Relaxed structures from a DFT study of the Si vacancy at the Si core of the basal 30° Shockley partial in SiC (P63mc)

They can include metastable forms and reference structures, such as a clean host or a free molecule. Learned potentials proposed many of the starting structures, and made any amorphous part.

The defect in the perfect supercell (C448Si447, net moment 2 μB), relaxed in r2SCAN:
895
Lattice="18.6574 -20.1532 -1.5388 18.6574 20.1532 1.5388 0 0 12.3107" pbc="T T T"
Si 17.758 -17.645 0.026
C 17.767 -15.748 0.008
Si 15.991 -15.119 0.011
Si 21.312 -15.132 -0.005
C 15.992 -13.23 0.007
C 21.318 -13.238 -0.003
Si 14.215 -12.598 0.005
Si 19.544 -12.601 0.003
Si 24.874 -12.598 -0.003
C 14.215 -10.703 0.002
C 19.545 -10.705 0.002
C 24.877 -10.703 -0.001
Si 10.661 -10.079 -0.001
Si 15.992 -10.079 0.002
Si 21.322 -10.08 0
Si 26.654 -10.079 -0.001
C 10.66 -8.19 -0.003
C 15.992 -8.191 0
C 21.323 -8.191 0.001
C 26.655 -8.19 0.001
Si 7.105 -7.558 -0.006
Si 12.437 -7.559 -0.002
Si 17.769 -7.56 0
Si 23.101 -7.56 0.001
Si 28.433 -7.558 0.001
C 7.101 -5.662 -0.009
C 12.435 -5.664 -0.003
C 17.768 -5.665 0
C 23.102 -5.664 0.002
C 28.435 -5.663 0.003
Si 5.322 -5.037 -0.014
Si 10.657 -5.04 -0.006
Si 15.991 -5.041 -0.001
Si 21.324 -5.041 0.001
Si 26.658 -5.04 0.003
Si 31.992 -5.035 0.003
C 10.654 -3.151 -0.008
C 15.99 -3.152 -0.003
C 21.325 -3.152 0.001
C 26.66 -3.151 0.004
C 5.312 -3.145 -0.019
C 31.998 -3.147 0.006
Si 3.527 -2.514 -0.033
Si 8.875 -2.521 -0.012
Si 14.212 -2.521 -0.005
Si 19.547 -2.521 0
Si 24.882 -2.521 0.003
Si 30.22 -2.519 0.006
C 8.871 -0.626 -0.014
C 14.211 -0.626 -0.005
C 19.547 -0.626 -0.001
C 24.883 -0.626 0.003
C 30.227 -0.624 0.007
Si 21.325 -0.003 0.001
Si 26.662 -0.003 0.005
Si 32.008 0.002 0.013
C 35.716 -0.525 0.077
C 37.105 0.156 0.365
C 0.739 -0.526 1.419
Si 20.426 -17.634 1.538
C 20.43 -15.742 1.54
Si 18.655 -15.119 1.546
C 13.326 -13.227 1.544
C 18.656 -13.23 1.543
C 23.985 -13.23 1.536
Si 16.88 -12.598 1.544
Si 22.208 -12.602 1.536
C 11.55 -10.702 1.539
C 16.88 -10.703 1.542
C 22.21 -10.705 1.538
Si 13.326 -10.079 1.54
Si 18.657 -10.08 1.541
Si 23.988 -10.08 1.538
C 7.994 -8.189 1.533
C 13.326 -8.19 1.538
C 18.658 -8.191 1.54
C 23.989 -8.191 1.539
C 29.322 -8.188 1.539
Si 9.771 -7.558 1.535
Si 15.103 -7.559 1.538
Si 20.435 -7.56 1.539
Si 25.767 -7.559 1.54
C 9.768 -5.663 1.533
C 15.102 -5.664 1.537
C 20.435 -5.665 1.54
C 25.768 -5.664 1.542
C 31.102 -5.66 1.541
Si 7.989 -5.038 1.529
Si 13.324 -5.04 1.535
Si 18.657 -5.041 1.539
Si 23.991 -5.041 1.541
Si 29.325 -5.038 1.542
C 13.322 -3.151 1.534
C 18.657 -3.152 1.538
C 23.992 -3.152 1.541
C 7.983 -3.148 1.525
C 29.328 -3.149 1.544
Si 6.201 -2.519 1.518
Si 11.544 -2.521 1.531
Si 16.879 -2.521 1.536
Si 22.214 -2.521 1.54
Si 27.55 -2.52 1.543
Si 32.887 -2.514 1.544
C 6.175 -0.625 1.5
C 11.542 -0.626 1.529
C 16.879 -0.626 1.536
C 22.215 -0.627 1.54
C 27.553 -0.626 1.544
Si 2.584 0.015 1.47
Si 7.969 -0.003 1.516
Si 13.321 -0.003 1.533
Si 18.657 -0.003 1.537
Si 23.994 -0.003 1.542
Si 29.331 -0.002 1.546
C 2.653 1.889 1.533
C 7.982 1.885 1.527
C 13.322 1.886 1.534
C 18.657 1.886 1.537
C 23.991 1.885 1.542
C 29.325 1.886 1.547
Si 4.428 2.516 1.526
Si 9.763 2.516 1.53
Si 15.1 2.517 1.535
Si 20.434 2.516 1.539
Si 25.769 2.516 1.544
C 4.434 4.41 1.532
C 9.767 4.411 1.534
C 15.101 4.412 1.536
C 20.434 4.411 1.538
C 25.767 4.411 1.542
C 31.098 4.413 1.548
Si 7.99 5.034 1.533
Si 13.324 5.036 1.535
Si 18.656 5.035 1.537
Si 23.989 5.035 1.54
Si 29.321 5.036 1.545
C 7.994 6.924 1.536
C 13.325 6.925 1.536
C 18.657 6.924 1.536
C 23.989 6.923 1.538
C 29.32 6.925 1.542
Si 11.549 7.557 1.536
Si 16.88 7.556 1.536
Si 22.212 7.554 1.537
Si 27.543 7.555 1.54
C 22.212 9.449 1.535
C 11.551 9.452 1.538
C 16.881 9.451 1.536
C 27.542 9.45 1.537
Si 13.328 10.077 1.538
Si 18.658 10.074 1.535
Si 23.988 10.073 1.536
C 13.331 11.967 1.539
C 18.659 11.963 1.533
C 23.987 11.962 1.534
Si 15.108 12.6 1.537
Si 20.436 12.592 1.531
C 15.112 14.497 1.538
C 20.436 14.487 1.524
Si 18.664 15.111 1.525
C 18.668 16.999 1.517
C 18.649 -18.256 1.561
C 15.103 -15.737 1.553
C 32.89 -0.621 1.551
Si 34.664 0.018 1.574
C 34.641 1.898 1.565
Si 31.1 2.518 1.551
Si 16.936 17.686 1.552
Si 3.534 -2.514 3.049
C 3.499 -0.621 3.019
Si 5.294 -0.001 3.042
Si 19.51 17.685 3.031
Si 17.767 -17.629 3.097
C 17.768 -15.737 3.089
Si 15.992 -15.114 3.09
Si 21.321 -15.116 3.076
C 15.992 -13.227 3.085
C 21.321 -13.228 3.078
Si 14.215 -12.596 3.083
Si 19.545 -12.598 3.081
Si 24.875 -12.597 3.075
C 14.215 -10.702 3.079
C 19.545 -10.703 3.08
C 24.876 -10.702 3.077
Si 10.661 -10.078 3.077
Si 15.992 -10.079 3.08
Si 21.323 -10.08 3.078
Si 26.654 -10.078 3.077
C 10.66 -8.19 3.074
C 15.992 -8.19 3.078
C 21.324 -8.191 3.078
C 26.656 -8.189 3.078
Si 7.105 -7.558 3.071
Si 12.437 -7.559 3.076
Si 17.769 -7.56 3.078
Si 23.101 -7.559 3.079
Si 28.433 -7.557 3.079
C 7.102 -5.662 3.068
C 12.435 -5.663 3.074
C 17.768 -5.665 3.078
C 23.102 -5.664 3.079
C 28.436 -5.662 3.081
Si 5.323 -5.037 3.064
Si 10.657 -5.04 3.071
Si 15.991 -5.041 3.076
Si 21.324 -5.041 3.079
Si 26.658 -5.04 3.081
Si 31.991 -5.035 3.08
C 10.654 -3.151 3.068
C 15.99 -3.152 3.075
C 21.325 -3.152 3.079
C 26.661 -3.151 3.082
C 5.315 -3.147 3.058
C 31.996 -3.147 3.084
Si 8.874 -2.52 3.063
Si 14.212 -2.521 3.073
Si 19.547 -2.521 3.077
Si 24.883 -2.521 3.081
Si 30.217 -2.519 3.084
C 8.867 -0.625 3.057
C 14.211 -0.626 3.072
C 19.547 -0.626 3.077
C 24.884 -0.626 3.081
C 30.219 -0.624 3.087
C 35.528 -0.616 3.11
Si 10.649 -0.002 3.065
Si 15.989 -0.003 3.074
Si 21.325 -0.003 3.078
Si 26.663 -0.003 3.084
Si 31.996 0 3.093
Si 37.289 0.018 3.082
C 5.317 1.886 3.063
C 10.653 1.886 3.069
C 15.989 1.886 3.075
C 21.324 1.885 3.078
C 26.659 1.886 3.083
C 31.986 1.888 3.093
Si 7.096 2.516 3.067
Si 12.432 2.517 3.072
Si 17.767 2.517 3.076
Si 23.102 2.516 3.08
Si 28.436 2.517 3.087
Si 33.758 2.524 3.1
C 7.101 4.411 3.071
C 12.434 4.412 3.074
C 17.767 4.412 3.076
C 23.101 4.411 3.079
C 28.433 4.411 3.084
Si 5.325 5.035 3.071
Si 10.657 5.036 3.073
Si 15.99 5.036 3.075
Si 21.323 5.035 3.077
Si 26.656 5.035 3.081
Si 31.984 5.038 3.088
C 10.66 6.925 3.075
C 15.991 6.925 3.075
C 21.323 6.923 3.075
C 26.654 6.924 3.079
Si 8.883 7.556 3.075
Si 14.214 7.557 3.075
Si 19.546 7.555 3.075
Si 24.877 7.555 3.077
Si 30.207 7.556 3.081
C 19.546 9.45 3.074
C 24.877 9.449 3.074
C 8.885 9.451 3.076
C 14.216 9.452 3.076
Si 10.662 10.076 3.077
Si 15.993 10.077 3.075
Si 21.323 10.074 3.073
Si 26.653 10.075 3.075
C 15.995 11.966 3.075
C 21.322 11.963 3.07
Si 12.442 12.598 3.078
Si 17.771 12.598 3.072
Si 23.096 12.598 3.069
C 17.774 14.494 3.068
C 23.09 14.498 3.065
Si 16.002 15.129 3.072
Si 21.31 15.128 3.062
C 16.011 17.026 3.073
C 21.294 17.029 3.052
C 18.661 -18.266 4.629
Si 20.436 -17.633 4.612
C 15.106 -15.741 4.63
C 20.434 -15.739 4.615
Si 18.658 -15.115 4.625
C 13.328 -13.229 4.622
C 18.657 -13.228 4.622
C 23.986 -13.228 4.614
Si 16.881 -12.597 4.623
Si 22.21 -12.596 4.616
C 11.55 -10.703 4.616
C 16.88 -10.702 4.619
C 22.211 -10.702 4.617
Si 13.326 -10.079 4.618
Si 18.657 -10.08 4.619
Si 23.988 -10.079 4.616
C 7.995 -8.19 4.61
C 13.326 -8.19 4.615
C 18.658 -8.191 4.618
C 23.99 -8.19 4.617
C 29.322 -8.188 4.617
Si 9.771 -7.559 4.612
Si 15.103 -7.559 4.616
Si 20.435 -7.56 4.617
Si 25.767 -7.558 4.618
C 9.769 -5.664 4.61
C 15.102 -5.664 4.615
C 20.435 -5.665 4.617
C 25.769 -5.663 4.619
C 31.103 -5.66 4.62
Si 7.992 -5.04 4.606
Si 13.324 -5.04 4.613
Si 18.657 -5.041 4.616
Si 23.991 -5.041 4.619
Si 29.326 -5.038 4.621
C 7.988 -3.151 4.602
C 13.322 -3.151 4.611
C 18.657 -3.152 4.616
C 23.993 -3.152 4.619
C 29.329 -3.149 4.624
Si 6.209 -2.52 4.595
Si 11.544 -2.52 4.607
Si 16.879 -2.521 4.614
Si 22.215 -2.521 4.618
Si 27.551 -2.52 4.622
Si 32.881 -2.518 4.627
C 0.885 -0.623 4.603
C 6.2 -0.625 4.583
C 11.54 -0.626 4.605
C 16.879 -0.626 4.613
C 22.215 -0.627 4.618
C 27.554 -0.626 4.624
C 32.879 -0.623 4.636
Si 2.655 0.001 4.586
Si 7.981 -0.002 4.596
Si 13.32 -0.002 4.609
Si 18.657 -0.003 4.615
Si 23.994 -0.003 4.62
Si 29.333 -0.002 4.629
Si 34.651 0.004 4.646
C 2.661 1.888 4.608
C 7.987 1.886 4.605
C 13.321 1.886 4.611
C 18.656 1.886 4.615
C 23.992 1.885 4.619
C 29.325 1.886 4.628
C 34.65 1.891 4.638
Si 4.437 2.518 4.606
Si 9.765 2.517 4.608
Si 15.1 2.517 4.613
Si 20.434 2.516 4.616
Si 25.769 2.516 4.622
Si 31.101 2.517 4.632
C 4.439 4.413 4.611
C 9.768 4.412 4.611
C 15.101 4.412 4.614
C 20.434 4.411 4.616
C 25.767 4.411 4.62
C 31.098 4.412 4.628
Si 7.992 5.036 4.61
Si 13.323 5.036 4.613
Si 18.656 5.035 4.614
Si 23.989 5.034 4.618
Si 29.321 5.035 4.624
C 7.994 6.925 4.613
C 13.325 6.925 4.614
C 18.657 6.924 4.614
C 23.989 6.923 4.615
C 29.32 6.924 4.62
Si 11.549 7.557 4.614
Si 16.88 7.556 4.614
Si 22.212 7.554 4.614
Si 27.543 7.555 4.617
C 22.212 9.449 4.612
C 11.551 9.452 4.615
C 16.881 9.452 4.614
C 27.542 9.45 4.614
Si 13.328 10.077 4.615
Si 18.658 10.075 4.612
Si 23.988 10.075 4.611
C 13.33 11.967 4.616
C 18.659 11.964 4.61
C 23.986 11.965 4.608
Si 15.108 12.601 4.613
Si 20.434 12.597 4.607
C 15.112 14.498 4.613
C 20.433 14.495 4.602
Si 18.66 15.127 4.601
C 18.658 17.024 4.593
Si 16.881 17.645 4.625
Si 7.107 -7.56 6.149
C 7.107 -5.666 6.146
Si 5.33 -5.043 6.142
Si 10.658 -5.04 6.149
C 5.33 -3.154 6.137
C 10.656 -3.151 6.146
Si 3.555 -2.524 6.13
Si 8.878 -2.521 6.141
C 3.558 -0.628 6.112
C 8.872 -0.626 6.138
C 14.21 -0.626 6.149
Si 5.328 -0.002 6.129
Si 10.652 -0.002 6.144
C 5.327 1.887 6.142
C 10.654 1.887 6.148
Si 7.102 2.518 6.145
Si 12.433 2.517 6.15
C 7.104 4.412 6.149
Si 5.329 5.037 6.15
Si 21.323 10.073 6.149
C 21.323 11.963 6.146
Si 17.772 12.598 6.147
Si 23.099 12.594 6.147
C 17.774 14.495 6.142
C 23.098 14.489 6.143
Si 21.322 15.114 6.141
C 21.319 17.002 6.134
Si 19.545 17.636 6.138
Si 17.777 -17.639 6.173
C 17.772 -15.743 6.165
Si 15.996 -15.117 6.166
Si 21.323 -15.112 6.151
C 15.993 -13.229 6.162
C 21.322 -13.226 6.155
Si 14.216 -12.598 6.16
Si 19.544 -12.6 6.161
Si 24.875 -12.597 6.154
C 14.215 -10.703 6.157
C 19.545 -10.705 6.159
C 24.876 -10.702 6.155
Si 10.661 -10.079 6.154
Si 15.992 -10.079 6.158
Si 21.322 -10.081 6.157
Si 26.654 -10.078 6.155
C 10.661 -8.19 6.152
C 15.992 -8.19 6.156
C 21.323 -8.191 6.157
C 26.656 -8.189 6.156
Si 12.437 -7.559 6.154
Si 17.769 -7.56 6.156
Si 23.101 -7.559 6.156
Si 28.434 -7.557 6.157
C 12.436 -5.664 6.152
C 17.768 -5.665 6.155
C 23.102 -5.665 6.157
C 28.436 -5.662 6.16
Si 15.991 -5.041 6.154
Si 21.324 -5.041 6.156
Si 26.659 -5.04 6.159
Si 31.992 -5.036 6.161
C 15.99 -3.152 6.153
C 21.325 -3.152 6.156
C 26.661 -3.151 6.161
C 31.996 -3.147 6.168
Si 14.211 -2.521 6.15
Si 19.547 -2.521 6.155
Si 24.883 -2.521 6.159
Si 30.219 -2.519 6.166
C 19.547 -0.627 6.154
C 24.885 -0.626 6.16
C 30.226 -0.625 6.173
C 35.553 -0.625 6.177
Si 0.007 -0.001 6.157
Si 15.989 -0.003 6.152
Si 21.325 -0.003 6.156
Si 26.664 -0.003 6.163
Si 32.007 -0.001 6.182
C 15.989 1.886 6.152
C 21.324 1.885 6.156
C 26.659 1.886 6.162
C 31.993 1.887 6.174
Si 17.767 2.517 6.153
Si 23.102 2.516 6.157
Si 28.436 2.516 6.165
Si 33.768 2.517 6.177
C 12.434 4.412 6.151
C 17.767 4.412 6.153
C 23.1 4.411 6.156
C 28.433 4.411 6.163
Si 10.657 5.036 6.151
Si 15.99 5.036 6.152
Si 21.323 5.035 6.154
Si 26.656 5.035 6.159
Si 31.987 5.036 6.166
C 10.659 6.925 6.152
C 15.991 6.925 6.152
C 21.323 6.923 6.153
C 26.655 6.924 6.156
Si 8.883 7.556 6.153
Si 14.214 7.557 6.153
Si 19.546 7.555 6.152
Si 24.877 7.555 6.154
Si 30.208 7.556 6.159
C 19.546 9.449 6.15
C 24.877 9.45 6.151
C 8.885 9.451 6.154
C 14.216 9.453 6.154
Si 10.662 10.076 6.154
Si 15.993 10.077 6.153
Si 26.653 10.074 6.152
C 15.994 11.968 6.153
Si 12.442 12.598 6.156
Si 15.998 15.118 6.155
C 15.998 17.006 6.162
C 18.675 -18.26 7.709
Si 20.437 -17.619 7.686
C 15.11 -15.743 7.706
C 20.438 -15.733 7.686
Si 18.659 -15.13 7.707
C 13.329 -13.23 7.699
C 18.655 -13.237 7.703
C 23.986 -13.229 7.693
Si 16.881 -12.601 7.701
Si 22.209 -12.601 7.697
C 11.55 -10.703 7.694
C 16.881 -10.705 7.697
C 22.21 -10.705 7.697
Si 13.327 -10.08 7.695
Si 18.657 -10.08 7.697
Si 23.988 -10.08 7.695
C 7.996 -8.192 7.688
C 13.326 -8.191 7.693
C 18.657 -8.191 7.695
C 23.989 -8.191 7.695
C 29.322 -8.188 7.695
Si 9.772 -7.56 7.69
Si 15.103 -7.559 7.694
Si 20.435 -7.56 7.695
Si 25.767 -7.559 7.695
C 9.771 -5.665 7.688
C 15.102 -5.664 7.693
C 20.435 -5.665 7.695
C 25.768 -5.664 7.697
C 31.103 -5.66 7.7
Si 7.995 -5.042 7.684
Si 13.324 -5.04 7.691
Si 18.657 -5.041 7.694
Si 23.991 -5.041 7.696
Si 29.326 -5.038 7.7
C 7.993 -3.153 7.681
C 13.323 -3.152 7.689
C 18.657 -3.152 7.693
C 23.992 -3.152 7.697
C 29.33 -3.149 7.704
Si 6.217 -2.523 7.676
Si 11.544 -2.521 7.686
Si 16.879 -2.521 7.692
Si 22.214 -2.521 7.695
Si 27.552 -2.52 7.701
Si 32.892 -2.517 7.709
C 0.92 -0.641 7.673
C 6.211 -0.627 7.673
C 11.541 -0.626 7.685
C 16.878 -0.626 7.691
C 22.215 -0.627 7.695
C 27.556 -0.626 7.704
C 32.918 -0.623 7.727
Si 2.681 -0.007 7.65
Si 7.987 -0.002 7.68
Si 13.32 -0.002 7.688
Si 18.657 -0.003 7.693
Si 23.993 -0.003 7.697
Si 29.337 -0.002 7.71
Si 34.711 0 7.737
C 2.667 1.886 7.684
C 7.989 1.886 7.685
C 13.322 1.886 7.689
C 18.656 1.886 7.693
C 23.991 1.885 7.697
C 29.327 1.886 7.706
C 34.664 1.885 7.716
Si 4.439 2.519 7.682
Si 9.766 2.517 7.687
Si 15.1 2.517 7.691
Si 20.434 2.516 7.694
Si 25.768 2.516 7.699
Si 31.104 2.516 7.71
C 4.441 4.413 7.688
C 9.769 4.412 7.69
C 15.101 4.412 7.691
C 20.434 4.411 7.693
C 25.767 4.411 7.698
C 31.1 4.411 7.705
Si 7.992 5.036 7.69
Si 13.324 5.036 7.691
Si 18.656 5.035 7.692
Si 23.989 5.035 7.695
Si 29.322 5.035 7.701
C 7.994 6.925 7.692
C 13.325 6.925 7.691
C 18.657 6.924 7.691
C 23.989 6.923 7.693
C 29.321 6.924 7.698
Si 11.549 7.557 7.692
Si 16.88 7.556 7.691
Si 22.212 7.554 7.691
Si 27.543 7.555 7.695
C 22.212 9.448 7.688
C 27.542 9.45 7.692
C 11.55 9.452 7.693
C 16.88 9.451 7.691
Si 13.328 10.077 7.693
Si 18.658 10.073 7.689
Si 23.988 10.072 7.689
C 13.33 11.966 7.694
C 18.659 11.961 7.686
C 23.988 11.96 7.685
Si 15.107 12.598 7.694
Si 20.435 12.591 7.684
C 15.111 14.494 7.696
C 20.436 14.484 7.679
Si 18.661 15.11 7.682
C 18.663 16.998 7.678
Si 16.891 17.634 7.701
Si 16.001 -15.131 9.246
Si 21.313 -15.13 9.235
C 15.997 -13.238 9.24
C 21.318 -13.237 9.238
Si 14.219 -12.602 9.238
Si 19.544 -12.602 9.238
Si 24.875 -12.598 9.232
C 14.217 -10.706 9.235
C 19.545 -10.706 9.236
C 24.877 -10.703 9.233
Si 10.661 -10.079 9.232
Si 15.993 -10.08 9.235
Si 21.322 -10.081 9.235
Si 26.654 -10.079 9.233
C 10.66 -8.19 9.23
C 15.992 -8.191 9.233
C 21.323 -8.191 9.234
C 26.655 -8.19 9.234
Si 7.108 -7.562 9.226
Si 12.437 -7.559 9.231
Si 17.769 -7.56 9.234
Si 23.101 -7.56 9.234
Si 28.433 -7.558 9.234
C 7.108 -5.667 9.223
C 12.436 -5.664 9.23
C 17.768 -5.665 9.233
C 23.101 -5.665 9.235
C 28.435 -5.663 9.237
Si 5.332 -5.047 9.219
Si 10.658 -5.041 9.227
Si 15.991 -5.041 9.232
Si 21.324 -5.041 9.234
Si 26.658 -5.04 9.236
Si 31.994 -5.035 9.239
C 5.332 -3.159 9.212
C 10.656 -3.152 9.225
C 15.99 -3.152 9.23
C 21.325 -3.152 9.234
C 26.66 -3.151 9.238
C 32.002 -3.146 9.247
Si 3.558 -2.532 9.203
Si 8.878 -2.521 9.222
Si 14.212 -2.521 9.228
Si 19.547 -2.521 9.232
Si 24.882 -2.521 9.236
Si 30.223 -2.519 9.244
C 3.549 -0.642 9.184
C 8.874 -0.626 9.221
C 14.211 -0.626 9.227
C 19.547 -0.626 9.232
C 24.883 -0.626 9.236
Si 5.318 -0.004 9.213
Si 10.653 -0.003 9.225
Si 15.989 -0.003 9.229
Si 21.325 -0.003 9.233
Si 26.662 -0.003 9.239
C 5.319 1.885 9.223
C 10.654 1.886 9.226
C 15.989 1.886 9.23
C 21.324 1.885 9.233
C 26.658 1.886 9.239
C 31.997 1.887 9.25
Si 7.098 2.516 9.224
Si 12.433 2.517 9.228
Si 17.767 2.517 9.231
Si 23.101 2.516 9.235
Si 28.436 2.517 9.242
C 7.102 4.411 9.228
C 12.434 4.412 9.229
C 17.767 4.412 9.231
C 23.1 4.411 9.234
C 28.433 4.412 9.24
Si 5.325 5.035 9.229
Si 10.657 5.036 9.229
Si 15.99 5.036 9.23
Si 21.323 5.034 9.232
Si 26.655 5.035 9.237
Si 31.989 5.035 9.243
C 10.66 6.925 9.23
C 15.991 6.925 9.23
C 21.323 6.923 9.23
C 26.655 6.924 9.234
Si 8.883 7.556 9.231
Si 14.214 7.556 9.231
Si 19.546 7.554 9.23
Si 24.877 7.554 9.232
Si 30.209 7.555 9.236
C 19.546 9.449 9.228
C 24.877 9.448 9.228
C 8.885 9.451 9.232
C 14.215 9.451 9.232
Si 10.662 10.076 9.232
Si 15.992 10.075 9.231
Si 21.324 10.07 9.227
Si 26.654 10.073 9.23
C 15.993 11.964 9.232
C 21.324 11.957 9.223
Si 12.442 12.598 9.235
Si 17.77 12.59 9.225
Si 23.101 12.589 9.224
C 17.773 14.481 9.22
C 23.102 14.482 9.22
Si 16.003 15.118 9.236
Si 21.327 15.103 9.216
C 16.01 17.01 9.246
C 21.329 16.989 9.208
Si 19.559 17.622 9.211
Si 17.783 -17.692 9.269
C 17.781 -15.778 9.257
C 30.238 -0.624 9.25
C 35.659 -0.62 9.297
Si 0.178 0.01 9.274
Si 32.025 0 9.261
Si 33.773 2.517 9.25
Si 2.54 0.01 10.631
C 18.669 16.975 10.738
C 18.623 -18.452 10.835
Si 20.4 -17.692 10.773
C 20.41 -15.778 10.771
C 15.104 -15.742 10.783
Si 18.653 -15.124 10.782
C 13.328 -13.229 10.777
C 18.656 -13.234 10.777
C 23.985 -13.23 10.77
Si 16.881 -12.601 10.777
Si 22.208 -12.601 10.772
C 11.55 -10.703 10.772
C 16.88 -10.705 10.775
C 22.211 -10.705 10.773
Si 13.327 -10.08 10.773
Si 18.657 -10.081 10.774
Si 23.988 -10.08 10.772
C 7.995 -8.191 10.767
C 13.326 -8.191 10.771
C 18.657 -8.191 10.773
C 23.989 -8.191 10.773
C 29.322 -8.188 10.773
Si 9.771 -7.559 10.768
Si 15.103 -7.559 10.772
Si 20.434 -7.56 10.773
Si 25.767 -7.559 10.773
C 9.769 -5.664 10.766
C 15.102 -5.664 10.77
C 20.435 -5.665 10.773
C 25.768 -5.664 10.774
C 31.102 -5.661 10.775
Si 7.992 -5.041 10.763
Si 13.324 -5.04 10.769
Si 18.657 -5.041 10.772
Si 23.991 -5.041 10.774
Si 29.325 -5.039 10.776
C 7.988 -3.151 10.76
C 13.323 -3.152 10.767
C 18.657 -3.152 10.771
C 23.992 -3.152 10.774
C 29.328 -3.15 10.779
Si 6.208 -2.522 10.754
Si 11.544 -2.521 10.764
Si 16.879 -2.521 10.77
Si 22.214 -2.521 10.773
Si 27.551 -2.52 10.777
Si 32.9 -2.513 10.786
C 6.198 -0.627 10.751
C 11.543 -0.626 10.764
C 16.879 -0.626 10.769
C 22.215 -0.627 10.773
C 27.554 -0.626 10.777
C 32.942 -0.62 10.806
Si 7.98 -0.003 10.759
Si 13.321 -0.003 10.766
Si 18.657 -0.003 10.77
Si 23.993 -0.003 10.774
Si 29.334 -0.001 10.781
Si 34.743 0.015 10.819
C 2.646 1.893 10.758
C 7.985 1.885 10.763
C 13.322 1.886 10.767
C 18.657 1.886 10.77
C 23.991 1.886 10.774
C 29.326 1.887 10.781
C 34.658 1.89 10.789
Si 4.426 2.513 10.763
Si 9.764 2.517 10.765
Si 15.1 2.517 10.769
Si 20.434 2.516 10.772
Si 25.768 2.517 10.777
Si 31.103 2.518 10.784
C 4.435 4.409 10.767
C 9.768 4.412 10.767
C 15.101 4.412 10.769
C 20.434 4.411 10.771
C 25.767 4.411 10.775
C 31.099 4.412 10.781
Si 7.99 5.035 10.767
Si 13.324 5.036 10.769
Si 18.656 5.035 10.77
Si 23.989 5.035 10.773
Si 29.321 5.036 10.778
C 7.994 6.924 10.769
C 13.325 6.925 10.769
C 18.657 6.924 10.769
C 23.989 6.923 10.771
C 29.32 6.924 10.775
Si 11.549 7.557 10.77
Si 16.88 7.555 10.769
Si 22.212 7.553 10.769
Si 27.543 7.555 10.773
C 16.88 9.45 10.769
C 22.212 9.448 10.767
C 27.542 9.45 10.77
C 11.551 9.452 10.771
Si 13.328 10.077 10.771
Si 18.658 10.072 10.768
Si 23.989 10.071 10.767
C 13.331 11.967 10.773
C 18.658 11.96 10.765
C 23.989 11.958 10.764
Si 15.109 12.6 10.773
Si 20.437 12.585 10.762
C 15.115 14.5 10.778
C 20.44 14.476 10.755
Si 18.666 15.096 10.757
Si 16.916 17.64 10.784
C 3.443 -0.621 12.225
Si 5.269 -0.002 12.264
Si 10.651 -0.003 12.301
Si 15.989 -0.003 12.307
C 5.31 1.883 12.296
C 10.653 1.886 12.303
C 15.989 1.886 12.308
C 21.324 1.885 12.311
C 26.658 1.886 12.316
C 31.991 1.888 12.323
Si 7.093 2.513 12.3
Si 12.432 2.517 12.306
Si 17.767 2.517 12.309
Si 23.102 2.516 12.313
Si 28.435 2.517 12.318
Si 33.765 2.519 12.328
C 7.099 4.409 12.305
C 12.434 4.412 12.307
C 17.767 4.411 12.309
C 23.101 4.411 12.312
C 28.433 4.412 12.317
Si 5.324 5.034 12.305
Si 10.657 5.035 12.306
Si 15.99 5.036 12.308
Si 21.323 5.034 12.31
Si 26.655 5.035 12.314
Si 31.986 5.036 12.319
C 10.66 6.925 12.308
C 15.991 6.925 12.308
C 21.323 6.923 12.309
C 26.654 6.924 12.312
Si 8.883 7.556 12.308
Si 14.214 7.556 12.308
Si 19.546 7.554 12.308
Si 24.877 7.554 12.31
Si 30.208 7.556 12.314
C 19.546 9.449 12.307
C 24.877 9.449 12.307
C 8.885 9.451 12.31
C 14.216 9.452 12.309
Si 10.662 10.076 12.31
Si 15.993 10.075 12.309
Si 21.323 10.071 12.306
Si 26.653 10.074 12.308
C 15.995 11.965 12.309
C 21.324 11.959 12.303
Si 12.442 12.597 12.312
Si 17.771 12.593 12.305
Si 23.102 12.588 12.302
C 17.776 14.488 12.301
C 23.105 14.478 12.297
Si 16.007 15.129 12.318
Si 21.327 15.095 12.291
C 16.023 17.03 12.329
C 21.341 16.974 12.278
Si 19.562 17.579 12.277
